Relaxed surfaces of Cs2PtAs2 (Cmcm)

Miller indices refer to the conventional cell with roughly a = 7.0 Å, b = 15.1 Å, c = 6.5 Å. A slab's termination, or an adsorbate's site, needn't be the most stable one. Unless it was free, the lattice is the bulk crystal's, which may come from another functional.

A (100) slab (20 As, 20 Cs and 10 Pt atoms), relaxed in r2SCAN with the first 14 atoms held:
50
Lattice="6.5704 0 0 0 14.9643 0 0 0 32.9874" pbc="T T F"
As 4.928 6.022 14.147
As 1.643 8.942 14.147
As 1.643 1.46 15.29
As 4.928 13.504 15.29
Pt 0 0 16.494
Pt 3.285 0 16.494
Cs 4.928 3.094 16.494
Cs 1.643 6.215 16.494
Cs 4.928 8.75 16.494
Cs 1.643 11.87 16.494
As 1.643 1.46 17.697
As 4.928 13.504 17.697
As 4.928 6.022 18.84
As 1.643 8.942 18.84
As 1.643 1.305 8.425
As 4.928 13.66 8.425
Cs 4.928 2.641 8.498
Cs 1.643 12.323 8.498
Pt 0 0 9.781
Pt 3.285 0 9.781
Cs 1.643 5.622 9.905
Cs 4.928 9.342 9.905
As 1.643 1.607 10.833
As 4.928 13.357 10.833
As 4.928 6.024 11.715
As 1.643 8.941 11.715
Cs 4.928 1.376 12.881
Pt 0 7.482 12.936
Pt 3.285 7.482 12.936
Cs 1.643 13.589 12.881
Cs 1.643 4.295 13.25
Cs 4.928 10.669 13.25
Cs 1.643 4.295 19.738
Cs 4.928 10.669 19.738
Cs 4.928 1.376 20.106
Pt 0 7.482 20.051
Pt 3.285 7.482 20.051
Cs 1.643 13.589 20.106
As 4.928 6.024 21.272
As 1.643 8.941 21.272
As 1.643 1.607 22.155
As 4.928 13.357 22.155
Cs 1.643 5.622 23.082
Cs 4.928 9.342 23.082
Pt 0 0 23.206
Pt 3.285 0 23.206
Cs 4.928 2.641 24.49
Cs 1.643 12.323 24.49
As 1.643 1.305 24.563
As 4.928 13.66 24.563
